Relaxed structures from a DFT study of As substituting for Si at the coincidence interface of C54 TiSi2(001) with Si-terminated 3C-SiC(111)

They can include metastable forms and reference structures, such as a clean host or a free molecule. Learned potentials proposed many of the starting structures, and made any amorphous part.

A slab (AsC28Si69Ti21, net moment 2.6 μB), relaxed in r2SCAN with the first 23 atoms held:
119
Lattice="7.1153 4.1324 0 -7.1577 4.1324 0 0 0 36.32" pbc="T T F"
Si 2.013 2.316 14.02
Si -1.06 2.913 13.993
Si 0.956 5.28 13.977
Si -2.12 5.855 14.02
Si -0.066 8.226 14.012
Si -4.133 3.515 14.056
Si 4.022 4.667 14.057
C -3.802 5.279 14.547
C 0.277 1.771 14.618
C -0.731 4.649 14.614
C -2.76 2.281 14.693
C 5.426 3.492 14.686
C 2.333 4.121 14.692
C 1.263 7.054 14.693
Ti -1.344 1.059 16.422
Si 0.933 2.021 16.514
Si -1.376 4.418 16.481
Ti 0.907 5.341 16.52
Si -3.173 2.805 16.6
Si 2.775 3.618 16.587
Si -6.112 3.726 16.58
Si -1.448 6.82 16.588
Ti -3.806 5.271 16.728
As 3.7 2.91 4.621
Si -1.055 2.909 6.428
Si 2.133 2.36 6.482
Si -4.117 3.508 6.511
Si 4.005 4.548 6.48
Si 0.98 5.269 6.512
Si -2.192 5.953 6.478
Si -0.066 8.216 6.513
C 0.36 1.753 7.006
C -2.757 2.261 7.005
C -0.776 4.713 7.002
C 1.303 7.041 7.107
C 5.421 3.512 7.19
C 2.311 4.103 7.191
C -3.79 5.245 7.191
Si 0.323 1.739 8.958
Si -2.754 2.298 8.956
Si 5.408 3.503 9.038
Si 2.322 4.098 9.04
Si -0.751 4.691 8.953
Si -3.793 5.258 9.041
Si 1.303 7.042 9.006
C -1.379 1.148 9.602
C 3.697 2.911 9.644
C 0.61 3.509 9.598
C -2.427 4.072 9.603
C -5.497 4.682 9.629
C 2.672 5.864 9.627
C -0.392 6.443 9.62
Si -1.391 1.143 11.5
Si 3.695 2.908 11.522
Si 0.615 3.495 11.493
Si -2.434 4.084 11.505
Si -5.493 4.685 11.519
Si 2.678 5.865 11.515
Si -0.402 6.45 11.503
C 1.98 2.338 12.12
C -1.083 2.905 12.117
C -4.131 3.487 12.143
C 0.969 5.27 12.117
C -2.088 5.863 12.12
C -0.074 8.226 12.125
C 4.035 4.675 12.152
Ti -0.231 3.202 18.559
Si -0.167 0.467 18.718
Si -2.611 1.712 18.679
Ti -4.901 3.177 18.683
Ti 4.453 3.219 18.677
Si 2.183 4.673 18.694
Si -0.292 5.936 18.739
Si 2.1 1.776 18.829
Si -2.561 4.629 18.83
Si -0.266 1.814 20.806
Si -0.192 4.577 20.811
Ti -2.6 3.165 20.851
Ti 2.144 3.23 20.855
Si -4.974 4.562 20.865
Si 4.578 4.58 20.86
Si 2.087 5.944 20.857
Si -2.638 5.97 20.864
Ti -0.247 7.332 20.86
Ti 0.97 1.141 22.971
Si -1.363 2.543 22.99
Si 3.365 2.526 22.974
Si -3.819 3.865 22.984
Si 0.91 3.851 22.994
Si 5.687 3.873 22.975
Ti -1.421 5.251 22.968
Ti 3.332 5.267 22.982
Si 0.98 6.649 22.975
Ti -1.401 1.121 25.102
Si -3.762 2.521 25.128
Si -6.196 3.85 25.085
Si -1.489 3.878 25.15
Si 3.299 3.868 25.088
Ti -3.799 5.271 25.101
Ti 0.934 5.264 25.116
Si -1.393 6.652 25.099
Si 1.018 2.521 25.154
Si -0.016 0.629 27.176
Ti 4.491 3.151 27.187
Si 2.11 4.555 27.235
Si -0.335 5.883 27.24
Si -2.586 1.738 27.253
Si 2.192 1.753 27.334
Ti -4.98 3.185 27.277
Ti -0.258 3.208 27.29
Si -2.701 4.588 27.333
Si 0.156 7.46 29.095
Si 2.411 5.77 29.281
Ti -1.851 5.915 29.34
Ti -2.458 3.034 29.366
Ti 2.234 3.2 29.379
Si 4.665 4.505 29.405
Si -0.112 1.748 29.472
Si -0.058 4.139 29.796
